Relaxed structures from a DFT study of the reaction N-HfCl3* + NH3 + NH3 → N-HfCl2(NH2)* + NH3·HCl (co-reactant's ligand exchange; following N-H* + HfCl4 → N-HfCl3* + HCl; the grafted Hf is bonded to one N and three NH2 of the surface) on β-Si3N4(0001) with 6.0 NH2 and 6.0 NH per nm²

They can include metastable forms and reference structures, such as a clean host or a free molecule. Learned potentials proposed many of the starting structures, and made any amorphous part.

A slab (Cl3H44HfN69Si45), relaxed in r2SCAN+rVV10 with the first 60 atoms held:
162
Lattice="13.1581 0 0 -6.5791 11.3953 0 0 0 27.5" pbc="T T F"
H 10.907 0.976 6
H 6.859 1.361 6
H 1.971 1.461 6
H 4.328 4.775 6
H 0.28 5.159 6
H 8.55 5.26 6
H -2.251 8.573 6
H 6.859 8.958 6
H 1.971 9.058 6
H 4.546 1.866 6.36
H -0.657 2.727 6.36
H 9.268 3.005 6.359
H -2.033 5.664 6.36
H 5.922 6.525 6.36
H 2.69 6.803 6.359
H 4.546 9.463 6.36
H -0.657 10.323 6.36
H -3.89 10.602 6.359
N 8.772 0 7.197
Si 10.487 0.212 7.197
Si 7.731 1.378 7.197
Si 1.52 2.207 7.197
N -0.203 2.392 7.197
N 4.609 2.426 7.197
N 8.752 2.779 7.197
N 2.193 3.798 7.197
Si 3.908 4.011 7.197
Si 1.152 5.177 7.197
Si 8.099 6.006 7.197
N -1.97 6.225 7.197
N 6.376 6.19 7.197
N 2.173 6.577 7.197
N -4.386 7.597 7.197
Si -2.672 7.809 7.197
Si 7.731 8.975 7.197
Si 1.52 9.804 7.197
N -0.203 9.989 7.197
N 4.609 10.023 7.197
N -4.406 10.375 7.197
N 4.386 0 8.649
N 10.985 1.02 8.649
N 1.97 1.372 8.649
N 6.782 1.406 8.649
Si 5.059 1.591 8.649
Si -1.152 2.42 8.649
Si 9.251 3.586 8.649
N -2.193 3.798 8.649
N 4.406 4.818 8.649
N 0.203 5.205 8.649
N 8.549 5.171 8.649
Si -1.52 5.39 8.649
Si 5.427 6.218 8.649
Si 2.672 7.384 8.649
N 4.386 7.597 8.649
N -2.173 8.617 8.649
N 1.97 8.969 8.649
N 6.782 9.003 8.649
Si 5.059 9.188 8.649
Si -1.152 10.017 8.649
Si -3.908 11.183 8.649
N 8.775 0.005 10.113
Si 10.496 0.204 10.101
Si 7.739 1.39 10.096
Si 1.507 2.209 10.108
N -0.221 2.403 10.1
N 4.614 2.414 10.096
N 8.757 2.796 10.103
N 2.191 3.799 10.123
Si 3.91 4.001 10.102
Si 1.154 5.184 10.105
Si 8.086 6.005 10.102
N -1.958 6.219 10.104
N 6.361 6.179 10.095
N 2.185 6.579 10.091
N -4.383 7.593 10.116
Si -2.668 7.804 10.095
Si 7.736 8.977 10.096
Si 1.51 9.811 10.08
N -0.215 9.994 10.102
N 4.618 10.011 10.096
N -4.403 10.385 10.098
N 6.783 1.392 11.545
Si 2.678 7.384 11.547
N -2.197 8.639 11.538
N 2.006 8.97 11.504
N 6.785 8.954 11.535
Si 5.077 9.164 11.543
N 4.378 0.002 11.643
N 10.995 1.014 11.55
N 1.957 1.39 11.572
Si 5.063 1.579 11.551
Si -1.171 2.429 11.562
Si 9.233 3.605 11.574
N 4.415 4.789 11.561
N 0.214 5.226 11.563
N 8.533 5.181 11.559
Si -1.503 5.412 11.581
Si 5.426 6.191 11.562
Si -1.147 10.02 11.586
Si -3.923 11.197 11.56
N -2.205 3.821 11.677
N 4.391 7.578 11.653
N 4.566 2.442 12.95
N 6.424 6.193 12.949
Si 1.541 9.819 12.913
N 4.601 10.057 12.923
N -4.473 10.355 12.941
Si 10.498 0.227 13.011
Si 7.726 1.32 12.987
Si 1.506 2.234 13.026
N -0.186 2.438 12.959
N 8.705 2.724 12.954
Si 3.895 4.022 13.029
Si 1.142 5.176 13.032
Si 8.122 6.011 13.025
N -1.974 6.321 12.972
N 2.162 6.553 12.952
Si -2.697 7.863 12.984
Si 7.702 8.964 13.008
N -0.152 9.968 12.967
N 2.193 3.81 13.139
N -4.393 7.609 13.142
N 2.221 11.38 13.083
H 9.456 2.679 13.644
H -0.511 3.151 13.614
H 2.921 6.491 13.631
H 4.292 1.805 13.69
H -2.346 5.692 13.684
H 6.056 6.829 13.653
H 4.447 9.447 13.716
H -4.648 11.04 13.694
H -2.993 9.692 14.202
N 6.778 1.095 14.443
N 10.85 1.098 14.447
N 4.319 4.914 14.441
N 0.167 5.071 14.448
N 8.713 5.213 14.431
N -2.31 8.936 14.356
N 6.74 8.917 14.445
N 1.803 1.314 14.459
H 1.623 8.072 14.523
N 1.736 9.079 14.476
H 11.79 1.403 14.642
H 6.009 1.74 14.579
H 8.399 4.275 14.628
H 5.299 5.075 14.619
H -0.373 5.882 14.724
H 6.229 9.754 14.686
H 2.68 1.277 14.962
Hf -0.395 10.06 15.05
H 1.044 1.308 15.125
H -2.6 8.484 15.222
H 2.415 9.401 15.153
H 10.342 0.829 15.279
H 7.369 1.156 15.274
H 3.842 4.617 15.282
H 0.677 4.729 15.253
H 8.762 5.769 15.272
H 7.252 8.588 15.254
Cl 4.385 0.018 16.065
Cl -0.443 7.993 16.396
Cl 1.182 10.926 16.828

A slab (Cl2H46HfN70Si45), relaxed in r2SCAN+rVV10 with the first 60 atoms held:
164
Lattice="13.1581 0 0 -6.5791 11.3953 0 0 0 27.5" pbc="T T F"
H 10.907 0.976 6
H 6.859 1.361 6
H 1.971 1.461 6
H 4.328 4.775 6
H 0.28 5.159 6
H 8.55 5.26 6
H -2.251 8.573 6
H 6.859 8.958 6
H 1.971 9.058 6
H 4.546 1.866 6.36
H -0.657 2.727 6.36
H 9.268 3.005 6.359
H -2.033 5.664 6.36
H 5.922 6.525 6.36
H 2.69 6.803 6.359
H 4.546 9.463 6.36
H -0.657 10.323 6.36
H -3.89 10.602 6.359
N 8.772 0 7.197
Si 10.487 0.212 7.197
Si 7.731 1.378 7.197
Si 1.52 2.207 7.197
N -0.203 2.392 7.197
N 4.609 2.426 7.197
N 8.752 2.779 7.197
N 2.193 3.798 7.197
Si 3.908 4.011 7.197
Si 1.152 5.177 7.197
Si 8.099 6.006 7.197
N -1.97 6.225 7.197
N 6.376 6.19 7.197
N 2.173 6.577 7.197
N -4.386 7.597 7.197
Si -2.672 7.809 7.197
Si 7.731 8.975 7.197
Si 1.52 9.804 7.197
N -0.203 9.989 7.197
N 4.609 10.023 7.197
N -4.406 10.375 7.197
N 4.386 0 8.649
N 10.985 1.02 8.649
N 1.97 1.372 8.649
N 6.782 1.406 8.649
Si 5.059 1.591 8.649
Si -1.152 2.42 8.649
Si 9.251 3.586 8.649
N -2.193 3.798 8.649
N 4.406 4.818 8.649
N 0.203 5.205 8.649
N 8.549 5.171 8.649
Si -1.52 5.39 8.649
Si 5.427 6.218 8.649
Si 2.672 7.384 8.649
N 4.386 7.597 8.649
N -2.173 8.617 8.649
N 1.97 8.969 8.649
N 6.782 9.003 8.649
Si 5.059 9.188 8.649
Si -1.152 10.017 8.649
Si -3.908 11.183 8.649
N 8.775 0.004 10.112
Si 10.495 0.203 10.1
Si 7.738 1.389 10.099
Si 1.508 2.209 10.107
N -0.219 2.403 10.099
N 4.615 2.413 10.099
N 8.757 2.795 10.101
N 2.191 3.8 10.124
Si 3.911 3.999 10.103
Si 1.155 5.186 10.103
Si 8.085 6.005 10.101
N -1.957 6.22 10.103
N 6.36 6.179 10.096
N 2.185 6.582 10.092
N 8.773 7.592 10.115
Si -2.669 7.804 10.094
Si 7.736 8.977 10.096
Si 1.508 9.81 10.082
N -0.217 9.99 10.103
N 4.619 10.011 10.095
N -4.403 10.385 10.098
N 10.997 1.014 11.548
Si 2.676 7.391 11.548
N -2.202 8.634 11.54
N 2.005 8.975 11.509
N 6.784 8.956 11.535
Si 5.077 9.165 11.542
N 1.959 1.39 11.571
N 6.787 1.395 11.552
Si 5.067 1.576 11.555
Si -1.17 2.428 11.559
Si 9.236 3.604 11.568
N 4.414 4.788 11.562
N 0.215 5.23 11.563
N 8.532 5.18 11.558
Si -1.503 5.411 11.579
Si 5.421 6.192 11.561
Si -1.144 10.013 11.593
Si -3.918 11.197 11.558
N -2.198 11.394 11.639
N -2.202 3.821 11.672
N 4.39 7.58 11.652
N 8.719 2.727 12.95
Si 1.523 9.824 12.921
N 4.604 10.057 12.924
N -4.466 10.352 12.941
Si 10.495 0.225 13.006
Si 7.731 1.328 12.998
Si 1.508 2.232 13.026
N -0.184 2.441 12.954
N 4.574 2.44 12.955
Si 3.901 4.017 13.03
Si 1.152 5.175 13.024
Si 8.114 6.009 13.019
N 6.418 6.194 12.95
N -1.986 6.309 12.977
N 2.167 6.554 12.952
Si -2.704 7.856 12.982
Si 7.702 8.966 13.006
N -0.164 9.955 12.974
N 2.197 3.808 13.142
N 8.758 7.606 13.143
N 2.22 11.382 13.081
H 9.473 2.677 13.635
H -0.51 3.15 13.612
H 2.928 6.491 13.629
H 6.056 6.841 13.647
H 4.342 1.81 13.716
H -2.412 5.674 13.655
H 4.405 9.438 13.7
H -4.646 11.038 13.692
H -2.94 9.713 14.146
N 10.858 1.101 14.44
N 4.321 4.91 14.444
N 0.167 5.078 14.439
N 8.707 5.208 14.428
N -2.312 8.921 14.356
N 6.739 8.919 14.443
N 6.825 1.123 14.474
N 1.795 1.313 14.457
N 1.758 9.102 14.486
H 11.804 1.39 14.625
H 8.4 4.26 14.592
H 5.302 5.074 14.617
H -0.419 5.876 14.637
H 1.64 8.099 14.565
H 6.067 1.767 14.658
H 6.204 9.747 14.662
H 2.675 1.256 14.954
H 1.036 1.304 15.122
H 2.448 9.445 15.141
Hf -0.408 10.024 15.101
H -2.698 8.54 15.217
H 10.362 0.824 15.277
H 7.44 1.142 15.287
H 3.855 4.593 15.284
H 0.677 4.802 15.267
H 8.665 5.753 15.278
H 7.263 8.627 15.258
Cl 4.364 0.083 16.018
H -1.064 7.494 16.166
N -0.525 8.341 16.275
Cl 1.145 10.853 16.923
H 0.044 8.254 17.108

A slab (Cl2H46HfN70Si45), relaxed in r2SCAN+rVV10 with the first 60 atoms held:
164
Lattice="13.1581 0 0 -6.5791 11.3953 0 0 0 27.5" pbc="T T F"
H 10.907 0.976 6
H 6.859 1.361 6
H 1.971 1.461 6
H 4.328 4.775 6
H 0.28 5.159 6
H 8.55 5.26 6
H -2.251 8.573 6
H 6.859 8.958 6
H 1.971 9.058 6
H 4.546 1.866 6.36
H -0.657 2.727 6.36
H 9.268 3.005 6.359
H -2.033 5.664 6.36
H 5.922 6.525 6.36
H 2.69 6.803 6.359
H 4.546 9.463 6.36
H -0.657 10.323 6.36
H -3.89 10.602 6.359
N 8.772 0 7.197
Si 10.487 0.212 7.197
Si 7.731 1.378 7.197
Si 1.52 2.207 7.197
N -0.203 2.392 7.197
N 4.609 2.426 7.197
N 8.752 2.779 7.197
N 2.193 3.798 7.197
Si 3.908 4.011 7.197
Si 1.152 5.177 7.197
Si 8.099 6.006 7.197
N -1.97 6.225 7.197
N 6.376 6.19 7.197
N 2.173 6.577 7.197
N -4.386 7.597 7.197
Si -2.672 7.809 7.197
Si 7.731 8.975 7.197
Si 1.52 9.804 7.197
N -0.203 9.989 7.197
N 4.609 10.023 7.197
N -4.406 10.375 7.197
N 4.386 0 8.649
N 10.985 1.02 8.649
N 1.97 1.372 8.649
N 6.782 1.406 8.649
Si 5.059 1.591 8.649
Si -1.152 2.42 8.649
Si 9.251 3.586 8.649
N -2.193 3.798 8.649
N 4.406 4.818 8.649
N 0.203 5.205 8.649
N 8.549 5.171 8.649
Si -1.52 5.39 8.649
Si 5.427 6.218 8.649
Si 2.672 7.384 8.649
N 4.386 7.597 8.649
N -2.173 8.617 8.649
N 1.97 8.969 8.649
N 6.782 9.003 8.649
Si 5.059 9.188 8.649
Si -1.152 10.017 8.649
Si -3.908 11.183 8.649
N 8.772 0.002 10.116
Si 10.493 0.199 10.102
Si 7.737 1.388 10.093
Si 1.502 2.209 10.102
N -0.223 2.397 10.098
N 4.611 2.416 10.089
N 8.754 2.793 10.099
N 2.191 3.798 10.129
Si 3.91 4.002 10.101
Si 1.156 5.186 10.103
Si 8.09 6.005 10.104
N -1.962 6.213 10.099
N 6.364 6.189 10.095
N 2.188 6.58 10.091
N -4.38 7.595 10.129
Si -2.659 7.804 10.104
Si 7.741 8.982 10.101
Si 1.503 9.808 10.086
N -0.22 9.995 10.105
N 4.623 10.01 10.099
N -4.402 10.389 10.097
N 6.778 1.407 11.538
Si 5.06 1.585 11.543
Si 2.682 7.391 11.547
N 1.991 8.968 11.516
N 4.376 0.006 11.64
N 10.989 0.999 11.555
N 1.945 1.382 11.56
Si -1.175 2.409 11.558
Si 9.227 3.592 11.573
N 4.416 4.798 11.556
N 0.212 5.217 11.558
N 8.529 5.173 11.562
Si -1.509 5.382 11.561
Si 5.426 6.2 11.559
N -2.169 8.618 11.558
N 6.807 9.011 11.56
Si 5.088 9.179 11.555
Si -1.142 10.023 11.602
Si -3.915 11.204 11.552
N 10.948 3.796 11.662
N 4.399 7.591 11.653
N -0.18 2.414 12.944
N 4.536 2.439 12.937
N 6.429 6.21 12.944
N -2.001 6.258 12.947
N 2.172 6.537 12.938
Si 1.52 9.806 12.939
N 4.597 10.054 12.94
N -4.408 10.335 12.944
Si 10.488 0.224 13.024
Si 7.716 1.308 12.983
Si 1.511 2.224 13.013
N 8.706 2.708 12.955
Si 3.89 4.029 13.018
Si 1.138 5.172 13.025
Si 8.123 6.008 13.027
Si -2.678 7.821 12.995
Si 7.731 8.964 13.028
N -0.159 10.029 12.979
N 2.21 11.372 13.105
N 2.186 3.805 13.166
N -4.381 7.602 13.163
H 4.021 1.81 13.555
H 9.468 2.649 13.634
H -0.526 3.076 13.639
H -2.425 5.627 13.628
H 2.923 6.485 13.626
H 6.067 6.858 13.64
H 4.364 9.428 13.701
H -3.788 10.523 13.727
H 5.861 1.78 14.288
N 6.668 1.166 14.39
N 4.331 4.927 14.424
N 0.159 5.09 14.442
N 8.706 5.194 14.428
N 10.844 1.102 14.455
N 2.057 1.425 14.45
H 1.595 8.038 14.529
N -2.108 8.604 14.472
N 6.762 8.906 14.457
N 1.731 9.041 14.484
H 8.405 4.248 14.605
H 5.314 5.097 14.58
H -0.486 5.846 14.619
H 1.662 0.52 14.663
H 11.795 1.332 14.694
H 6.189 9.706 14.683
H -2.859 9.064 14.978
H -1.776 7.886 15.116
Hf -0.386 10.261 15.096
H 7.161 1.419 15.246
H 2.406 9.356 15.167
H 10.288 0.848 15.265
H 2.003 2.022 15.266
H 3.876 4.63 15.276
H 0.667 4.867 15.287
H 8.742 5.739 15.278
H 7.235 8.558 15.279
H 4.086 0.674 15.53
N -2.073 11.19 15.798
Cl 1.411 11.215 16.648
H -2.518 10.877 16.654
Cl -0.425 8.496 16.863

A slab (Cl2H46HfN70Si45), relaxed in r2SCAN+rVV10 with the first 60 atoms held:
164
Lattice="13.1581 0 0 -6.5791 11.3953 0 0 0 27.5" pbc="T T F"
H 10.907 0.976 6
H 6.859 1.361 6
H 1.971 1.461 6
H 4.328 4.775 6
H 0.28 5.159 6
H 8.55 5.26 6
H -2.251 8.573 6
H 6.859 8.958 6
H 1.971 9.058 6
H 4.546 1.866 6.36
H -0.657 2.727 6.36
H 9.268 3.005 6.359
H -2.033 5.664 6.36
H 5.922 6.525 6.36
H 2.69 6.803 6.359
H 4.546 9.463 6.36
H -0.657 10.323 6.36
H -3.89 10.602 6.359
N 8.772 0 7.197
Si 10.487 0.212 7.197
Si 7.731 1.378 7.197
Si 1.52 2.207 7.197
N -0.203 2.392 7.197
N 4.609 2.426 7.197
N 8.752 2.779 7.197
N 2.193 3.798 7.197
Si 3.908 4.011 7.197
Si 1.152 5.177 7.197
Si 8.099 6.006 7.197
N -1.97 6.225 7.197
N 6.376 6.19 7.197
N 2.173 6.577 7.197
N -4.386 7.597 7.197
Si -2.672 7.809 7.197
Si 7.731 8.975 7.197
Si 1.52 9.804 7.197
N -0.203 9.989 7.197
N 4.609 10.023 7.197
N -4.406 10.375 7.197
N 4.386 0 8.649
N 10.985 1.02 8.649
N 1.97 1.372 8.649
N 6.782 1.406 8.649
Si 5.059 1.591 8.649
Si -1.152 2.42 8.649
Si 9.251 3.586 8.649
N -2.193 3.798 8.649
N 4.406 4.818 8.649
N 0.203 5.205 8.649
N 8.549 5.171 8.649
Si -1.52 5.39 8.649
Si 5.427 6.218 8.649
Si 2.672 7.384 8.649
N 4.386 7.597 8.649
N -2.173 8.617 8.649
N 1.97 8.969 8.649
N 6.782 9.003 8.649
Si 5.059 9.188 8.649
Si -1.152 10.017 8.649
Si -3.908 11.183 8.649
N 8.774 0.003 10.111
Si 10.494 0.202 10.099
Si 7.738 1.388 10.094
Si 1.505 2.212 10.1
N -0.22 2.402 10.095
N 4.613 2.412 10.096
N 8.757 2.794 10.1
N 2.192 3.8 10.127
Si 3.911 3.998 10.102
Si 1.155 5.187 10.105
Si 8.086 6.004 10.103
N -1.958 6.216 10.102
N 6.36 6.185 10.096
N 2.185 6.582 10.094
N -4.383 7.593 10.12
Si -2.665 7.803 10.098
Si 7.739 8.979 10.097
Si 1.506 9.809 10.087
N -0.22 9.992 10.109
N 4.619 10.01 10.095
N -4.403 10.387 10.095
N 10.998 1.009 11.546
N 6.784 1.398 11.543
N -2.192 8.627 11.546
N 2 8.975 11.518
N 6.794 8.991 11.545
Si 5.078 9.173 11.547
Si -3.913 11.202 11.547
N 1.956 1.385 11.556
Si 5.066 1.581 11.555
Si -1.169 2.421 11.555
Si 9.234 3.601 11.57
N 4.411 4.791 11.56
N 0.217 5.216 11.563
N 8.53 5.176 11.558
Si -1.502 5.401 11.573
Si 5.419 6.194 11.56
Si 2.674 7.391 11.552
Si -1.143 10.009 11.604
N 4.381 0 11.657
N 10.955 3.811 11.67
N 4.392 7.586 11.656
N -0.172 2.417 12.942
N 6.419 6.191 12.946
N 2.16 6.546 12.948
Si 1.533 9.817 12.942
N 4.606 10.059 12.933
N -4.451 10.334 12.919
Si 10.497 0.228 13.008
Si 7.73 1.321 12.983
Si 1.52 2.22 13.01
N 4.565 2.44 12.953
N 8.711 2.724 12.952
Si 3.9 4.022 13.029
Si 1.142 5.17 13.035
Si 8.114 5.999 13.025
N -1.99 6.299 12.956
Si -2.712 7.844 12.983
Si 7.703 8.956 13.016
N -0.16 9.96 12.99
N 8.751 7.597 13.147
N 2.222 11.384 13.081
N 2.195 3.798 13.172
H 4.143 1.802 13.626
H 9.466 2.677 13.637
H -0.509 3.093 13.628
H 2.905 6.511 13.643
H -2.361 5.668 13.665
H 6.05 6.824 13.651
H 4.341 9.43 13.682
H -3.96 10.637 13.748
N 6.765 1.112 14.426
N 10.861 1.107 14.441
N 4.328 4.924 14.435
N 0.16 5.071 14.448
N 8.698 5.2 14.433
N 2.01 1.373 14.454
H 5.953 1.716 14.482
N -2.242 8.711 14.454
N 6.753 8.907 14.456
N 1.823 9.135 14.505
H 8.391 4.259 14.626
H 5.309 5.076 14.617
H 1.412 0.597 14.712
H 11.811 1.365 14.655
H -0.381 5.887 14.702
H 1.679 8.15 14.681
H 6.162 9.691 14.686
H -3.046 9.132 14.91
H -1.924 8.008 15.133
Hf -0.441 10.137 15.09
H 2.09 1.996 15.248
H 2.473 9.538 15.164
H 10.333 0.857 15.267
H 7.318 1.252 15.272
H 3.84 4.657 15.279
H 0.676 4.767 15.264
H 8.749 5.756 15.274
H 7.214 8.537 15.275
H 3.666 0.059 15.446
N -2.041 11.149 15.865
Cl -0.26 8.028 16.504
H 4.697 0.325 16.688
Cl 1.042 11.064 16.912

A slab (Cl2H46HfN70Si45), relaxed in r2SCAN+rVV10 with the first 60 atoms held:
164
Lattice="13.1581 0 0 -6.5791 11.3953 0 0 0 27.5" pbc="T T F"
H 10.907 0.976 6
H 6.859 1.361 6
H 1.971 1.461 6
H 4.328 4.775 6
H 0.28 5.159 6
H 8.55 5.26 6
H -2.251 8.573 6
H 6.859 8.958 6
H 1.971 9.058 6
H 4.546 1.866 6.36
H -0.657 2.727 6.36
H 9.268 3.005 6.359
H -2.033 5.664 6.36
H 5.922 6.525 6.36
H 2.69 6.803 6.359
H 4.546 9.463 6.36
H -0.657 10.323 6.36
H -3.89 10.602 6.359
N 8.772 0 7.197
Si 10.487 0.212 7.197
Si 7.731 1.378 7.197
Si 1.52 2.207 7.197
N -0.203 2.392 7.197
N 4.609 2.426 7.197
N 8.752 2.779 7.197
N 2.193 3.798 7.197
Si 3.908 4.011 7.197
Si 1.152 5.177 7.197
Si 8.099 6.006 7.197
N -1.97 6.225 7.197
N 6.376 6.19 7.197
N 2.173 6.577 7.197
N -4.386 7.597 7.197
Si -2.672 7.809 7.197
Si 7.731 8.975 7.197
Si 1.52 9.804 7.197
N -0.203 9.989 7.197
N 4.609 10.023 7.197
N -4.406 10.375 7.197
N 4.386 0 8.649
N 10.985 1.02 8.649
N 1.97 1.372 8.649
N 6.782 1.406 8.649
Si 5.059 1.591 8.649
Si -1.152 2.42 8.649
Si 9.251 3.586 8.649
N -2.193 3.798 8.649
N 4.406 4.818 8.649
N 0.203 5.205 8.649
N 8.549 5.171 8.649
Si -1.52 5.39 8.649
Si 5.427 6.218 8.649
Si 2.672 7.384 8.649
N 4.386 7.597 8.649
N -2.173 8.617 8.649
N 1.97 8.969 8.649
N 6.782 9.003 8.649
Si 5.059 9.188 8.649
Si -1.152 10.017 8.649
Si -3.908 11.183 8.649
N 8.772 0.003 10.112
Si 10.492 0.202 10.1
Si 7.736 1.389 10.096
Si 1.503 2.209 10.103
N -0.223 2.401 10.096
N 4.614 2.413 10.094
N 8.753 2.795 10.101
N 2.191 3.798 10.125
Si 3.91 3.999 10.101
Si 1.156 5.185 10.104
Si 8.088 6.005 10.104
N -1.96 6.215 10.1
N 6.363 6.186 10.095
N 2.188 6.58 10.092
N -4.383 7.595 10.126
Si -2.664 7.803 10.1
Si 7.741 8.984 10.1
Si 1.506 9.81 10.082
N -0.219 9.99 10.108
N 4.622 10.012 10.097
N -4.401 10.39 10.098
N 10.987 1.008 11.549
N 6.781 1.398 11.546
Si 2.684 7.388 11.546
N 2.01 8.973 11.506
Si 5.084 9.177 11.55
N 1.946 1.384 11.56
Si 5.062 1.583 11.553
Si -1.174 2.418 11.554
Si 9.23 3.598 11.573
N 4.413 4.795 11.557
N 0.215 5.22 11.56
N 8.528 5.176 11.562
Si -1.504 5.393 11.567
Si 5.425 6.195 11.559
N -2.187 8.622 11.55
N 6.802 9.004 11.555
Si -1.146 10.01 11.601
Si -3.914 11.207 11.555
N 4.382 0.001 11.653
N 10.95 3.807 11.665
N 4.4 7.588 11.654
N -0.18 2.415 12.937
N 4.553 2.44 12.949
N 6.423 6.201 12.946
N -1.989 6.287 12.948
N 2.165 6.551 12.946
Si 1.537 9.817 12.918
N 4.599 10.061 12.931
N -4.418 10.331 12.937
Si 10.493 0.23 13.015
Si 7.716 1.32 12.993
Si 1.511 2.223 13.023
N 8.705 2.72 12.958
Si 3.892 4.022 13.021
Si 1.141 5.175 13.031
Si 8.118 6.003 13.03
Si -2.701 7.834 12.988
Si 7.719 8.966 13.023
N -0.152 9.955 12.979
N 2.214 11.383 13.093
N 2.188 3.806 13.159
N 8.761 7.601 13.164
H 4.081 1.804 13.593
H 9.462 2.673 13.642
H -0.538 3.056 13.643
H 2.924 6.485 13.626
H 6.054 6.838 13.648
H -2.34 5.657 13.668
H 4.428 9.445 13.716
H -3.832 10.547 13.736
N 6.716 1.129 14.424
N 2.025 1.431 14.446
H 5.902 1.738 14.42
N 4.323 4.928 14.428
N 8.695 5.196 14.437
N 10.858 1.096 14.453
N 0.174 5.1 14.457
H 1.636 8.086 14.542
N -2.18 8.654 14.471
N 6.756 8.924 14.461
N 1.76 9.092 14.488
H 8.383 4.255 14.619
H 5.307 5.077 14.597
H 1.698 0.523 14.727
H 11.814 1.319 14.684
H -0.325 5.931 14.746
H 6.23 9.754 14.694
H -1.679 7.953 15.031
H -2.976 8.945 15.031
H 2.475 9.416 15.125
Hf -0.366 10.117 15.085
H 2.339 1.97 15.236
H 10.314 0.842 15.268
H 7.246 1.314 15.276
H 3.859 4.623 15.273
H 0.671 4.717 15.251
H 8.718 5.749 15.282
H 7.249 8.585 15.277
Cl -2.283 11.232 16.115
N -0.278 8.371 16.293
H 0.58 8.255 16.821
Cl 1.276 11.074 16.791
H -1.022 8.273 16.98

A slab (Cl2H46HfN70Si45), relaxed in r2SCAN+rVV10 with the first 60 atoms held:
164
Lattice="13.1581 0 0 -6.5791 11.3953 0 0 0 27.5" pbc="T T F"
H 10.907 0.976 6
H 6.859 1.361 6
H 1.971 1.461 6
H 4.328 4.775 6
H 0.28 5.159 6
H 8.55 5.26 6
H -2.251 8.573 6
H 6.859 8.958 6
H 1.971 9.058 6
H 4.546 1.866 6.36
H -0.657 2.727 6.36
H 9.268 3.005 6.359
H -2.033 5.664 6.36
H 5.922 6.525 6.36
H 2.69 6.803 6.359
H 4.546 9.463 6.36
H -0.657 10.323 6.36
H -3.89 10.602 6.359
N 8.772 0 7.197
Si 10.487 0.212 7.197
Si 7.731 1.378 7.197
Si 1.52 2.207 7.197
N -0.203 2.392 7.197
N 4.609 2.426 7.197
N 8.752 2.779 7.197
N 2.193 3.798 7.197
Si 3.908 4.011 7.197
Si 1.152 5.177 7.197
Si 8.099 6.006 7.197
N -1.97 6.225 7.197
N 6.376 6.19 7.197
N 2.173 6.577 7.197
N -4.386 7.597 7.197
Si -2.672 7.809 7.197
Si 7.731 8.975 7.197
Si 1.52 9.804 7.197
N -0.203 9.989 7.197
N 4.609 10.023 7.197
N -4.406 10.375 7.197
N 4.386 0 8.649
N 10.985 1.02 8.649
N 1.97 1.372 8.649
N 6.782 1.406 8.649
Si 5.059 1.591 8.649
Si -1.152 2.42 8.649
Si 9.251 3.586 8.649
N -2.193 3.798 8.649
N 4.406 4.818 8.649
N 0.203 5.205 8.649
N 8.549 5.171 8.649
Si -1.52 5.39 8.649
Si 5.427 6.218 8.649
Si 2.672 7.384 8.649
N 4.386 7.597 8.649
N -2.173 8.617 8.649
N 1.97 8.969 8.649
N 6.782 9.003 8.649
Si 5.059 9.188 8.649
Si -1.152 10.017 8.649
Si -3.908 11.183 8.649
N 8.777 0.005 10.114
Si 10.497 0.205 10.102
Si 7.74 1.389 10.095
Si 1.508 2.21 10.107
N -0.22 2.402 10.102
N 4.614 2.415 10.095
N 8.76 2.795 10.103
N 2.191 3.799 10.125
Si 3.91 4.001 10.103
Si 1.154 5.186 10.106
Si 8.085 6.003 10.102
N -1.957 6.219 10.104
N 6.36 6.177 10.096
N 2.183 6.582 10.093
N 8.774 7.591 10.115
Si -2.669 7.803 10.093
Si 7.735 8.974 10.094
Si 1.511 9.811 10.085
N -0.215 9.994 10.1
N 4.617 10.011 10.095
N -4.406 10.383 10.097
N 6.784 1.394 11.544
N -2.203 8.642 11.534
N 6.779 8.947 11.529
N 2.002 8.974 11.515
Si 5.072 9.162 11.541
N 4.376 0.002 11.637
N 11.001 1.013 11.552
N 1.961 1.388 11.57
Si 5.064 1.58 11.55
Si -1.163 2.427 11.569
Si 9.238 3.603 11.573
N 4.411 4.789 11.562
N 0.215 5.226 11.564
N 8.535 5.178 11.557
Si -1.502 5.413 11.582
Si 5.422 6.191 11.561
Si 2.673 7.389 11.551
Si -1.147 10.022 11.582
Si -3.922 11.194 11.557
N -2.199 3.82 11.682
N 4.387 7.578 11.654
N 4.571 2.445 12.949
N 6.423 6.186 12.948
Si 1.529 9.817 12.935
N 4.604 10.054 12.924
N -4.49 10.355 12.938
Si 10.498 0.223 13.009
Si 7.731 1.32 12.983
Si 1.524 2.23 13.024
N -0.17 2.438 12.965
N 8.71 2.724 12.954
Si 3.896 4.023 13.031
Si 1.142 5.181 13.034
Si 8.12 6.007 13.021
N -1.973 6.325 12.972
N 2.156 6.559 12.954
Si -2.702 7.864 12.977
Si 7.693 8.955 12.999
N -0.161 9.976 12.962
N 2.193 3.814 13.148
N 8.761 7.606 13.134
N 2.222 11.381 13.086
H 9.465 2.675 13.64
H -0.5 3.15 13.619
H 2.907 6.516 13.642
H 4.312 1.803 13.693
H -2.344 5.697 13.684
H 6.054 6.82 13.654
H 4.398 9.434 13.698
H -4.729 11.041 13.672
H -3.044 9.694 14.151
N -2.351 8.954 14.345
N 6.783 1.115 14.445
N 10.866 1.098 14.442
N 4.323 4.912 14.444
N 8.714 5.215 14.429
N 6.736 8.905 14.439
N 1.862 1.295 14.451
N 0.166 5.081 14.451
N 1.759 9.123 14.509
H 11.82 1.357 14.635
H 6.019 1.772 14.552
H 8.412 4.275 14.633
H 5.301 5.07 14.633
H 1.625 8.129 14.64
H -0.372 5.897 14.718
H 6.205 9.73 14.676
H 2.803 1.103 14.792
Hf -0.486 10.125 15.041
H 1.279 1.548 15.239
H -2.644 8.49 15.203
H 7.242 8.57 15.248
H 2.421 9.496 15.174
H 10.359 0.83 15.276
H 7.378 1.193 15.272
H 3.826 4.641 15.281
H 0.684 4.76 15.259
H 8.79 5.774 15.267
N -2.083 11.331 15.702
H -2.921 10.891 16.069
H 4.758 0.641 16.386
Cl -0.51 8.022 16.39
Cl 0.993 10.999 16.917

A molecule (ClH4N), relaxed in r2SCAN+rVV10:
6
ClH4N
Cl -1.233 1.084 -1.721
H -0.515 0.453 -0.719
N 0.297 -0.261 0.415
H 1.141 -0.68 0.044
H 0.564 0.397 1.136
H -0.254 -0.993 0.845
